Relaxed structures from a DFT study of gaseous InCl2(OSiH3); name: dichloro(siloxo)indium

They can include metastable forms and fragments. An ion may have rearranged or come apart. Learned potentials proposed many of the starting structures.

The neutral form of InCl2(OSiH3) (2 Cl, 3 H, 1 In, 1 O and 1 Si atoms, singlet), relaxed in ωB97X-D3(BJ):
8
pbc="F F F"
In 0.295 -1.643 0.585
Cl 0.781 -3.797 0.017
Cl 0.052 -0.98 2.762
Si -0.23 1.307 -0.668
O 0.068 -0.301 -0.811
H -0.216 1.91 -2.022
H -1.556 1.543 -0.037
H 0.806 1.962 0.174

The cation of InCl2(OSiH3) (2 Cl, 3 H, 1 In, 1 O and 1 Si atoms, charge +1, doublet), relaxed in ωB97X-D3(BJ):
8
pbc="F F F"
In 0.274 -1.729 -0.185
Cl 0.66 -3.893 -0.512
Cl -0.937 -0.861 1.727
Si 0.061 1.421 -0.33
O 0.58 0.036 -0.975
H -1.067 2.061 -1.025
H -0.68 0.685 1.053
H 1.109 2.28 0.246

The anion of InCl2(OSiH3) (2 Cl, 3 H, 1 In, 1 O and 1 Si atoms, charge -1, doublet), relaxed in ωB97X-D3(BJ):
8
pbc="F F F"
In 0.567 -1.834 0.509
Cl -1.644 -1.627 1.506
Cl 0.516 -3.544 -1.211
Si 0.111 1.369 -0.159
O 0.791 -0.049 -0.484
H 0.848 2.476 -0.851
H -1.31 1.485 -0.606
H 0.121 1.724 1.296

The neutral form of InCl(OSiH3) (1 Cl, 3 H, 1 In, 1 O and 1 Si atoms, doublet), relaxed in ωB97X-D3(BJ):
7
pbc="F F F"
In -1.559 0.918 1.157
Cl -3.324 2.28 0.459
Si 0.987 -0.648 -0.322
O -0.343 0.302 -0.286
H 1.706 -0.434 -1.602
H 1.909 -0.33 0.804
H 0.624 -2.087 -0.209

The cation of InCl(OSiH3) (1 Cl, 3 H, 1 In, 1 O and 1 Si atoms, charge +1, singlet), relaxed in ωB97X-D3(BJ):
7
pbc="F F F"
In -1.604 1.207 -0.104
Cl -3.444 2.286 0.403
Si 1.072 -0.76 -0.027
O -0.047 0.356 -0.664
H 2.105 -0.886 -1.066
H 1.581 -0.187 1.236
H 0.336 -2.016 0.223

The anion of InCl(OSiH3) (1 Cl, 3 H, 1 In, 1 O and 1 Si atoms, charge -1, singlet), relaxed in ωB97X-D3(BJ):
7
pbc="F F F"
In 1.538 -2.072 0.331
Cl 1.165 -0.681 2.435
Si -0.512 0.518 -0.536
O 0.323 -0.81 -0.858
H -1.622 0.339 0.454
H -1.194 1.031 -1.779
H 0.302 1.676 -0.048
